Relaxed structures from a DFT study of Nb on Cu's site at the intrinsic stacking fault on (111) in Cu (Fm-3m)

They can include metastable forms and reference structures, such as a clean host or a free molecule. Learned potentials proposed many of the starting structures, and made any amorphous part.

A guest at one site (Cu131Nb), relaxed in r2SCAN:
132
Lattice="7.5852 -4.3793 0 0 8.7586 0 0 0 22.7193" pbc="T T T"
Cu 3.789 -0.728 2.046
Cu 1.264 3.645 2.046
Cu 6.325 3.652 2.046
Cu 5.057 -2.92 2.051
Cu 7.584 -2.919 2.05
Cu 6.321 -0.73 2.051
Cu 2.529 1.46 2.05
Cu 5.057 1.459 2.051
Cu 3.792 3.65 2.051
Cu 0 5.839 2.051
Cu 2.529 5.839 2.051
Cu 1.264 8.027 2.05
Cu 6.319 -3.648 4.109
Cu 5.047 -1.454 4.101
Cu 7.583 -1.459 4.109
Cu 1.264 0.73 4.099
Cu 3.795 0.731 4.109
Cu 6.321 0.73 4.115
Cu 2.531 2.921 4.109
Cu 5.066 2.925 4.101
Cu 1.264 5.098 4.101
Cu 3.793 5.109 4.115
Cu 0 7.296 4.109
Cu 2.528 7.296 4.109
Cu 6.301 -2.178 6.149
Cu 3.813 2.201 6.149
Cu 1.264 6.546 6.149
Cu 3.785 -2.185 6.179
Cu 2.53 -0.001 6.153
Cu 5.049 0.005 6.179
Cu 1.264 2.191 6.153
Cu 6.329 2.194 6.179
Cu 0 4.371 6.179
Cu 2.529 4.371 6.179
Cu 5.064 4.384 6.179
Cu 7.584 4.379 6.153
Cu 5.04 -2.904 8.235
Cu 7.555 -2.902 8.181
Cu 6.299 -0.724 8.235
Cu 2.559 1.477 8.181
Cu 5.073 1.475 8.235
Cu 3.814 3.656 8.235
Cu 0.005 5.817 8.235
Cu 2.523 5.817 8.235
Cu 1.264 7.993 8.181
Cu 3.77 -0.717 8.254
Cu 1.264 3.624 8.254
Cu 6.343 3.662 8.254
Cu 5.04 -1.45 10.319
Cu 7.536 -1.42 10.318
Nb 1.264 0.73 10.323
Cu 6.321 0.73 10.318
Cu 3.852 0.752 10.318
Cu 5.073 2.929 10.319
Cu 7.575 2.857 10.318
Cu 2.577 2.96 10.318
Cu 1.264 5.09 10.319
Cu 3.793 5.109 10.318
Cu 6.262 5.131 10.318
Cu 2.539 7.237 10.318
Cu 5.041 -2.908 12.408
Cu 3.772 -0.718 12.394
Cu 6.303 -0.722 12.408
Cu 5.072 1.472 12.408
Cu 1.264 3.625 12.394
Cu 3.811 3.657 12.408
Cu 6.342 3.661 12.394
Cu 0.003 5.82 12.408
Cu 2.526 5.82 12.408
Cu 7.553 -2.901 12.457
Cu 2.561 1.479 12.457
Cu 1.264 7.991 12.457
Cu 5.056 -1.459 14.467
Cu 7.583 -1.448 14.491
Cu 1.264 0.73 14.486
Cu 3.804 0.726 14.491
Cu 6.321 0.73 14.471
Cu 2.531 2.931 14.491
Cu 5.058 2.92 14.467
Cu 7.576 2.911 14.491
Cu 1.264 5.108 14.467
Cu 3.793 5.109 14.471
Cu 6.309 5.106 14.491
Cu 2.537 7.291 14.491
Cu 3.8 -2.192 16.538
Cu 6.322 -2.19 16.538
Cu -0.001 0 16.539
Cu 2.529 0 16.539
Cu 5.063 -0.005 16.538
Cu 1.264 2.19 16.539
Cu 3.791 2.189 16.538
Cu 6.314 2.187 16.538
Cu 0.001 4.387 16.538
Cu 2.527 4.387 16.538
Cu 5.051 4.375 16.538
Cu 1.264 6.57 16.538
Cu 1.264 -0.731 18.596
Cu 3.792 -0.73 18.593
Cu 6.324 -0.73 18.597
Cu -0.001 1.46 18.596
Cu 2.529 1.46 18.596
Cu 5.055 1.457 18.597
Cu 7.584 1.463 18.597
Cu 1.264 3.649 18.593
Cu 3.789 3.649 18.597
Cu 6.321 3.649 18.593
Cu 2.53 5.842 18.597
Cu 5.059 5.836 18.597
Cu 1.264 0.73 20.649
Cu 2.53 -1.458 20.655
Cu 5.057 -1.46 20.652
Cu 3.792 0.728 20.655
Cu 6.321 0.73 20.653
Cu 0.002 2.92 20.655
Cu 2.526 2.92 20.655
Cu 5.057 2.919 20.652
Cu 7.584 2.921 20.655
Cu 1.264 5.109 20.652
Cu 3.793 5.109 20.653
Cu 6.322 5.107 20.655
Cu 3.793 -2.19 22.712
Cu 6.321 -2.19 22.709
Cu 0.002 0.001 22.71
Cu 2.526 0.001 22.71
Cu 5.057 0 22.712
Cu 1.264 2.187 22.71
Cu 3.792 2.189 22.709
Cu 6.321 2.189 22.712
Cu 0 4.38 22.712
Cu 2.529 4.38 22.712
Cu 5.056 4.379 22.712
Cu 1.264 6.569 22.709

A guest at one site (Cu131Nb), relaxed in r2SCAN:
132
Lattice="7.5852 -4.3793 0 0 8.7586 0 0 0 22.7193" pbc="T T T"
Cu 5.057 -2.92 2.048
Cu 7.584 -2.918 2.046
Cu 3.792 -0.732 2.046
Cu 6.312 -0.725 2.037
Cu 2.528 1.46 2.038
Cu 5.058 1.461 2.046
Cu 1.263 3.65 2.046
Cu 3.794 3.65 2.046
Cu 6.33 3.654 2.037
Cu 0 5.839 2.048
Cu 2.528 5.829 2.037
Cu 1.264 8.027 2.046
Cu 6.326 -3.646 4.112
Cu 5.051 -1.457 4.112
Cu 7.566 -1.449 4.087
Cu 1.264 0.73 4.094
Cu 3.793 0.73 4.094
Cu 6.316 0.734 4.112
Cu 2.528 2.92 4.094
Cu 5.075 2.93 4.087
Cu 1.263 5.103 4.112
Cu 3.793 5.103 4.112
Cu 0.006 7.301 4.112
Cu 2.528 7.277 4.087
Cu 2.528 -0.037 6.127
Cu 1.232 2.208 6.127
Cu 3.824 2.208 6.127
Cu 6.307 -2.179 6.172
Cu 0.013 0.008 6.183
Cu 5.044 0.008 6.183
Cu 7.569 0.007 6.172
Cu 6.335 2.2 6.172
Cu 2.528 4.364 6.183
Cu 5.073 4.386 6.172
Cu 1.266 6.552 6.172
Cu 3.791 6.552 6.172
Cu 5.057 -2.92 8.249
Cu 0 5.839 8.249
Cu 7.526 -2.918 8.251
Cu 3.821 -0.782 8.251
Cu 6.32 -0.729 8.252
Nb 2.528 1.46 8.259
Cu 5.116 1.461 8.251
Cu 6.322 3.65 8.252
Cu 1.233 3.701 8.251
Cu 3.823 3.701 8.251
Cu 2.528 5.838 8.252
Cu 1.235 7.976 8.251
Cu 5.071 -1.468 10.332
Cu 2.528 -1.444 10.328
Cu 6.335 0.722 10.332
Cu 0.014 2.912 10.328
Cu 5.043 2.912 10.328
Cu 7.571 2.912 10.332
Cu 1.264 5.125 10.332
Cu 3.792 5.125 10.332
Cu 6.307 5.101 10.332
Cu 1.229 0.71 10.378
Cu 3.828 0.71 10.378
Cu 2.528 2.96 10.378
Cu 5.057 -2.92 12.405
Cu 7.574 -2.914 12.423
Cu 3.793 -0.742 12.423
Cu 6.317 -0.728 12.4
Cu 2.528 1.46 12.41
Cu 5.068 1.465 12.423
Cu 1.254 3.656 12.423
Cu 3.803 3.656 12.423
Cu 6.325 3.652 12.4
Cu 0 5.839 12.405
Cu 2.528 5.835 12.4
Cu 1.263 8.017 12.423
Cu 5.061 -1.463 14.476
Cu 7.582 -1.458 14.475
Cu 1.265 0.73 14.471
Cu 3.792 0.73 14.471
Cu 6.325 0.728 14.476
Cu 2.528 2.919 14.471
Cu 5.06 2.922 14.475
Cu 7.581 2.917 14.476
Cu 1.264 5.114 14.476
Cu 3.793 5.114 14.476
Cu 6.316 5.107 14.476
Cu 2.528 7.295 14.475
Cu 3.794 -2.187 16.535
Cu 6.322 -2.192 16.535
Cu 0 0 16.527
Cu 2.528 0 16.529
Cu 5.057 0 16.527
Cu 1.264 2.19 16.529
Cu 3.793 2.19 16.529
Cu 6.32 2.188 16.535
Cu 0.002 4.379 16.535
Cu 2.528 4.379 16.527
Cu 5.054 4.379 16.535
Cu 1.263 6.571 16.535
Cu 5.057 -2.92 18.59
Cu 1.264 -0.728 18.59
Cu 3.793 -0.728 18.59
Cu 6.32 -0.729 18.588
Cu 0.001 1.458 18.59
Cu 2.528 1.46 18.583
Cu 5.056 1.458 18.59
Cu 1.266 3.649 18.59
Cu 3.791 3.649 18.59
Cu 6.322 3.65 18.588
Cu 0 5.839 18.59
Cu 2.528 5.838 18.588
Cu 6.321 -3.65 20.648
Cu 2.528 -1.46 20.645
Cu 5.057 -1.46 20.648
Cu 1.267 0.732 20.646
Cu 3.789 0.732 20.646
Cu 6.321 0.729 20.648
Cu 0 2.919 20.645
Cu 2.528 2.916 20.646
Cu 5.057 2.919 20.645
Cu 1.264 5.11 20.648
Cu 3.792 5.11 20.648
Cu -0.001 7.299 20.648
Cu 3.793 -2.189 22.706
Cu 6.322 -2.19 22.706
Cu 0.004 0.002 22.701
Cu 2.528 -0.001 22.706
Cu 5.053 0.002 22.701
Cu 1.263 2.19 22.706
Cu 3.794 2.19 22.706
Cu 6.32 2.189 22.706
Cu 0.001 4.379 22.706
Cu 2.528 4.375 22.701
Cu 5.056 4.379 22.706
Cu 1.264 6.57 22.706

A guest at one site (Cu131Nb), relaxed in r2SCAN:
132
Lattice="7.5852 -4.3793 0 0 8.7586 0 0 0 22.7193" pbc="T T T"
Cu 5.037 -2.908 2.022
Cu 1.265 -0.73 2.029
Cu 3.787 -0.726 2.048
Cu 6.32 -0.737 2.048
Cu 0 1.461 2.029
Cu 2.548 1.471 2.022
Cu 5.063 1.462 2.048
Cu 1.265 3.643 2.048
Cu 6.32 3.649 2.029
Cu 3.798 3.654 2.048
Cu 0 5.816 2.022
Cu 2.522 5.842 2.048
Cu 6.288 -3.63 4.06
Cu 2.514 -1.452 4.119
Cu 5.041 -1.453 4.108
Cu 1.297 0.749 4.06
Cu 3.807 0.74 4.108
Cu 6.323 0.712 4.108
Cu 0 2.903 4.119
Cu 2.545 2.927 4.108
Cu 5.071 2.928 4.119
Cu 1.262 5.092 4.108
Cu 3.778 5.12 4.108
Cu 0 7.261 4.06
Cu 3.792 -2.189 6.188
Cu 6.291 -2.139 6.188
Nb 0 0 6.187
Cu 2.588 0.001 6.188
Cu 5.057 0 6.188
Cu 6.292 2.138 6.188
Cu 1.294 2.241 6.188
Cu 3.794 2.19 6.188
Cu 0 4.378 6.188
Cu 2.528 4.379 6.188
Cu 4.998 4.38 6.188
Cu 1.293 6.517 6.188
Cu 5.07 -2.927 8.256
Cu 1.297 -0.749 8.312
Cu 3.807 -0.74 8.266
Cu 6.323 -0.713 8.266
Cu 0 1.497 8.312
Cu 2.515 1.452 8.256
Cu 5.041 1.453 8.266
Cu 3.779 3.639 8.266
Cu 6.288 3.631 8.312
Cu 1.262 3.667 8.266
Cu 2.544 5.832 8.266
Cu 0 5.854 8.256
Cu 6.321 -3.649 10.346
Cu 5.063 -1.462 10.331
Cu 1.264 0.73 10.346
Cu 3.788 0.726 10.331
Cu 6.32 0.736 10.331
Cu 2.522 2.918 10.331
Cu 1.266 5.115 10.331
Cu 3.797 5.105 10.331
Cu 0 7.298 10.346
Cu 2.547 -1.471 10.355
Cu 0 2.941 10.355
Cu 5.038 2.909 10.355
Cu 5.053 -2.917 12.406
Cu 1.265 -0.731 12.407
Cu 3.797 -0.728 12.41
Cu 6.317 -0.727 12.41
Cu 0 1.461 12.407
Cu 2.532 1.462 12.406
Cu 5.056 1.455 12.41
Cu 6.32 3.649 12.407
Cu 1.268 3.653 12.41
Cu 3.788 3.651 12.41
Cu 0 5.835 12.406
Cu 2.529 5.834 12.41
Cu 6.32 -3.649 14.467
Cu 2.528 -1.46 14.465
Cu 5.059 -1.46 14.472
Cu 1.265 0.731 14.467
Cu 3.791 0.728 14.472
Cu 6.32 0.732 14.472
Cu 0 2.919 14.465
Cu 2.526 2.919 14.472
Cu 5.057 2.92 14.465
Cu 1.265 5.111 14.472
Cu 3.794 5.107 14.472
Cu 0 7.297 14.467
Cu 3.792 -2.189 16.525
Cu 6.323 -2.19 16.527
Cu 0 0 16.519
Cu 2.527 -0.002 16.527
Cu 5.057 0 16.527
Cu 1.262 2.19 16.527
Cu 3.793 2.19 16.525
Cu 6.32 2.191 16.527
Cu 0 4.379 16.525
Cu 2.528 4.379 16.527
Cu 5.058 4.378 16.527
Cu 1.265 6.571 16.527
Cu 5.057 -2.92 18.581
Cu 1.261 -0.728 18.582
Cu 3.793 -0.73 18.584
Cu 6.321 -0.729 18.584
Cu 0 1.456 18.582
Cu 2.528 1.46 18.581
Cu 5.056 1.459 18.584
Cu 3.792 3.649 18.584
Cu 1.264 3.65 18.584
Cu 6.324 3.651 18.582
Cu 0 5.839 18.581
Cu 2.529 5.839 18.584
Cu 6.32 -3.649 20.642
Cu 2.525 -1.458 20.636
Cu 5.058 -1.46 20.642
Cu 1.265 0.731 20.642
Cu 3.792 0.729 20.642
Cu 6.321 0.731 20.642
Cu 0 2.915 20.636
Cu 2.528 2.919 20.642
Cu 5.06 2.922 20.636
Cu 1.264 5.11 20.642
Cu 3.793 5.109 20.642
Cu 0 7.298 20.642
Cu 3.784 -2.185 22.691
Cu 6.319 -2.189 22.701
Cu 0 0 22.692
Cu 2.53 0.001 22.701
Cu 5.057 0 22.703
Cu 1.266 2.19 22.701
Cu 3.801 2.195 22.691
Cu 6.321 2.188 22.701
Cu 0 4.369 22.691
Cu 2.528 4.379 22.703
Cu 5.055 4.381 22.701
Cu 1.264 6.567 22.701

A guest at one site (Cu131Nb), relaxed in r2SCAN:
132
Lattice="7.5852 -4.3793 0 0 8.7586 0 0 0 22.7193" pbc="T T T"
Cu 5.057 -2.92 2.059
Cu 7.526 -2.919 2.059
Cu 3.822 -0.781 2.059
Cu 6.321 -0.73 2.059
Nb 2.528 1.46 2.059
Cu 5.116 1.46 2.059
Cu 6.321 3.649 2.059
Cu 1.235 3.701 2.059
Cu 3.822 3.701 2.059
Cu 0 5.839 2.059
Cu 2.528 5.839 2.059
Cu 1.235 7.977 2.059
Cu 5.073 -1.467 4.139
Cu 2.528 -1.444 4.128
Cu 6.335 0.719 4.139
Cu 0.014 2.912 4.128
Cu 5.043 2.912 4.128
Cu 7.569 2.913 4.139
Cu 1.266 5.127 4.139
Cu 3.791 5.127 4.139
Cu 6.307 5.099 4.139
Cu 1.232 0.711 4.185
Cu 3.825 0.711 4.185
Cu 2.528 2.957 4.185
Cu 3.794 -2.183 6.199
Cu 6.326 -2.194 6.199
Cu 2.528 -0.001 6.216
Cu 5.076 -0.011 6.224
Cu 1.264 2.19 6.216
Cu 3.793 2.19 6.216
Cu 6.316 2.185 6.199
Cu 0.006 4.377 6.199
Cu 2.528 4.402 6.224
Cu 5.051 4.377 6.199
Cu 7.566 4.368 6.224
Cu 1.263 6.576 6.199
Cu 5.057 -2.92 8.262
Cu 7.584 -2.921 8.264
Cu 3.794 -0.73 8.264
Cu 6.33 -0.735 8.273
Cu 2.528 1.46 8.272
Cu 5.058 1.459 8.264
Cu 6.312 3.644 8.273
Cu 1.265 3.651 8.264
Cu 3.792 3.651 8.264
Cu 0 5.839 8.262
Cu 2.528 5.849 8.273
Cu 1.263 8.028 8.264
Cu 6.322 -3.649 10.326
Cu 2.528 -1.455 10.332
Cu 5.056 -1.46 10.326
Cu 1.263 0.729 10.326
Cu 3.794 0.729 10.326
Cu 6.32 0.731 10.326
Cu 0.004 2.917 10.332
Cu 2.528 2.921 10.326
Cu 5.053 2.917 10.332
Cu 1.264 5.108 10.326
Cu 3.793 5.108 10.326
Cu 0.001 7.299 10.326
Cu 5.057 -2.92 12.394
Cu 1.263 -0.729 12.397
Cu 3.794 -0.729 12.397
Cu 6.321 -0.73 12.393
Cu 0 1.458 12.397
Cu 2.528 1.46 12.389
Cu 5.056 1.458 12.397
Cu 6.321 3.649 12.393
Cu 1.266 3.65 12.397
Cu 3.791 3.65 12.397
Cu 0 5.839 12.394
Cu 2.528 5.84 12.393
Cu 2.528 -1.459 14.454
Cu 5.058 -1.46 14.457
Cu 1.267 0.732 14.456
Cu 3.79 0.732 14.456
Cu 6.322 0.729 14.457
Cu 0.001 2.919 14.454
Cu 2.528 2.916 14.456
Cu 5.056 2.919 14.454
Cu 7.584 2.919 14.457
Cu 1.264 5.11 14.457
Cu 3.793 5.11 14.457
Cu 6.32 5.109 14.457
Cu 3.793 -2.189 16.514
Cu 6.322 -2.19 16.514
Cu 0.003 0.002 16.509
Cu 2.528 -0.001 16.515
Cu 5.053 0.002 16.509
Cu 1.263 2.19 16.515
Cu 3.794 2.19 16.515
Cu 6.32 2.189 16.514
Cu 0.001 4.379 16.514
Cu 2.528 4.375 16.509
Cu 5.056 4.379 16.514
Cu 1.264 6.57 16.514
Cu 5.057 -2.92 18.575
Cu 7.584 -2.918 18.573
Cu 3.792 -0.732 18.573
Cu 6.312 -0.725 18.563
Cu 2.528 1.46 18.565
Cu 5.058 1.461 18.573
Cu 1.263 3.65 18.573
Cu 3.794 3.65 18.573
Cu 6.33 3.654 18.563
Cu 0 5.839 18.575
Cu 2.528 5.829 18.563
Cu 1.264 8.027 18.573
Cu 6.326 -3.645 20.639
Cu 5.05 -1.457 20.639
Cu 7.566 -1.449 20.613
Cu 1.263 0.729 20.621
Cu 3.793 0.729 20.621
Cu 6.316 0.734 20.639
Cu 2.528 2.92 20.621
Cu 5.076 2.931 20.613
Cu 1.263 5.103 20.639
Cu 3.794 5.103 20.639
Cu 0.006 7.301 20.639
Cu 2.528 7.276 20.613
Cu 6.307 -2.179 22.699
Cu 0.014 0.008 22.71
Cu 2.528 -0.038 22.652
Cu 5.043 0.008 22.71
Cu 7.569 0.007 22.699
Cu 1.231 2.209 22.652
Cu 3.825 2.209 22.652
Cu 6.335 2.2 22.699
Cu 2.528 4.363 22.71
Cu 5.073 4.386 22.699
Cu 1.266 6.551 22.699
Cu 3.791 6.551 22.699

A guest at one site (Cu131Nb), relaxed in r2SCAN:
132
Lattice="7.5852 -4.3793 0 0 8.7586 0 0 0 22.7193" pbc="T T T"
Cu 5.071 -2.928 2.064
Cu 1.297 -0.749 2.122
Cu 3.807 -0.74 2.075
Cu 6.323 -0.712 2.075
Cu 0 1.498 2.122
Cu 2.515 1.452 2.064
Cu 5.041 1.453 2.075
Cu 3.778 3.639 2.075
Cu 6.288 3.63 2.122
Cu 1.262 3.667 2.075
Cu 2.545 5.832 2.075
Cu 0 5.855 2.064
Cu 5.063 -1.462 4.135
Cu 3.787 0.726 4.135
Cu 6.32 0.737 4.135
Cu 2.522 2.917 4.135
Cu 1.265 5.116 4.135
Cu 3.798 5.105 4.135
Cu 6.32 -3.649 4.153
Cu 2.548 -1.471 4.161
Cu 1.265 0.73 4.153
Cu 0 2.942 4.161
Cu 5.037 2.908 4.161
Cu 0 7.298 4.153
Cu 3.801 -2.195 6.21
Cu 6.321 -2.188 6.201
Cu 0 0 6.209
Cu 2.53 -0.001 6.201
Cu 5.057 0 6.199
Cu 1.264 2.191 6.201
Cu 3.784 2.185 6.21
Cu 6.319 2.189 6.201
Cu 0 4.389 6.21
Cu 2.528 4.379 6.199
Cu 5.055 4.378 6.201
Cu 1.266 6.568 6.201
Cu 5.06 -2.922 8.264
Cu 1.265 -0.731 8.259
Cu 3.792 -0.729 8.259
Cu 6.321 -0.731 8.259
Cu 0 1.461 8.259
Cu 2.525 1.458 8.264
Cu 5.058 1.46 8.259
Cu 1.264 3.648 8.259
Cu 6.32 3.649 8.259
Cu 3.793 3.65 8.259
Cu 0 5.843 8.264
Cu 2.527 5.839 8.259
Cu 6.323 -3.651 10.322
Cu 2.528 -1.46 10.323
Cu 5.056 -1.459 10.32
Cu 1.262 0.729 10.322
Cu 3.793 0.73 10.32
Cu 6.321 0.729 10.32
Cu 0 2.919 10.323
Cu 2.529 2.92 10.32
Cu 5.057 2.92 10.323
Cu 1.265 5.109 10.32
Cu 3.792 5.109 10.32
Cu 0 7.301 10.322
Cu 5.057 -2.92 12.386
Cu 1.262 -0.729 12.388
Cu 3.793 -0.73 12.389
Cu 6.321 -0.729 12.389
Cu 0 1.457 12.388
Cu 2.528 1.46 12.386
Cu 5.056 1.459 12.389
Cu 3.792 3.649 12.389
Cu 1.265 3.65 12.389
Cu 6.323 3.651 12.388
Cu 0 5.839 12.386
Cu 2.529 5.838 12.389
Cu 2.525 -1.458 14.446
Cu 0 2.915 14.446
Cu 5.06 2.922 14.446
Cu 6.32 -3.649 14.451
Cu 5.058 -1.46 14.451
Cu 1.265 0.731 14.451
Cu 3.792 0.729 14.451
Cu 6.321 0.731 14.451
Cu 2.527 2.919 14.451
Cu 1.264 5.11 14.451
Cu 3.793 5.108 14.451
Cu 0 7.298 14.451
Cu 3.784 -2.185 16.499
Cu 6.319 -2.189 16.509
Cu 0 0 16.501
Cu 2.53 0.001 16.509
Cu 5.057 0 16.511
Cu 1.266 2.19 16.509
Cu 3.801 2.195 16.499
Cu 6.321 2.188 16.509
Cu 0 4.369 16.499
Cu 2.528 4.379 16.511
Cu 5.055 4.38 16.509
Cu 1.264 6.567 16.509
Cu 5.037 -2.908 18.549
Cu 2.548 1.471 18.549
Cu 0 5.817 18.549
Cu 1.265 -0.73 18.557
Cu 3.787 -0.726 18.575
Cu 6.32 -0.737 18.575
Cu 0 1.461 18.557
Cu 5.063 1.462 18.575
Cu 1.265 3.643 18.575
Cu 6.32 3.649 18.557
Cu 3.798 3.654 18.575
Cu 2.522 5.842 18.575
Cu 6.288 -3.63 20.587
Cu 2.515 -1.452 20.646
Cu 5.041 -1.453 20.635
Cu 1.297 0.749 20.587
Cu 3.807 0.74 20.635
Cu 6.323 0.712 20.635
Cu 0 2.904 20.646
Cu 2.545 2.927 20.635
Cu 5.071 2.928 20.646
Cu 1.262 5.092 20.635
Cu 3.778 5.12 20.635
Cu 0 7.261 20.587
Cu 3.793 -2.19 22.714
Cu 6.291 -2.138 22.714
Nb 0 0 22.714
Cu 2.588 0 22.714
Cu 5.057 0 22.714
Cu 6.291 2.138 22.714
Cu 1.294 2.241 22.714
Cu 3.793 2.19 22.714
Cu 0 4.379 22.714
Cu 2.528 4.379 22.714
Cu 4.998 4.379 22.714
Cu 1.294 6.518 22.714
